Relaxed structures from a DFT study of gaseous CoF(CO)3; name: tricarbonylfluorocobalt

They can include metastable forms and fragments. An ion may have rearranged or come apart. Learned potentials proposed many of the starting structures.

The neutral form of CoF(CO)3 (3 C, 1 Co, 1 F and 3 O atoms, triplet), relaxed in ωB97X-D3(BJ):
8
pbc="F F F"
Co 0.121 -0.615 -0.187
F 0.439 -2.312 -0.709
C -1.685 -0.108 0.207
O -2.761 0.148 0.43
C 0.58 0.815 -1.377
O 0.864 1.628 -2.107
C 0.964 0.045 1.401
O 1.477 0.397 2.343

The cation of CoF(CO)3 (3 C, 1 Co, 1 F and 3 O atoms, charge +1, quartet), relaxed in ωB97X-D3(BJ):
8
pbc="F F F"
Co 0.079 -0.399 -0.122
F 0.39 -2.027 -0.623
C -1.97 -0.152 0.24
O -3.07 -0.106 0.41
C 0.674 0.932 -1.628
O 1.012 1.569 -2.477
C 1.145 0.021 1.634
O 1.741 0.163 2.564

The anion of CoF(CO)3 (3 C, 1 Co, 1 F and 3 O atoms, charge -1, doublet), relaxed in ωB97X-D3(BJ):
8
pbc="F F F"
Co 0.131 -0.505 -0.089
F 0.654 -2.284 -0.575
C -1.634 -0.414 0.226
O -2.745 -0.221 0.471
C 0.268 0.862 -1.269
O 0.351 1.738 -2.011
C 1.191 0.148 1.205
O 1.784 0.677 2.041
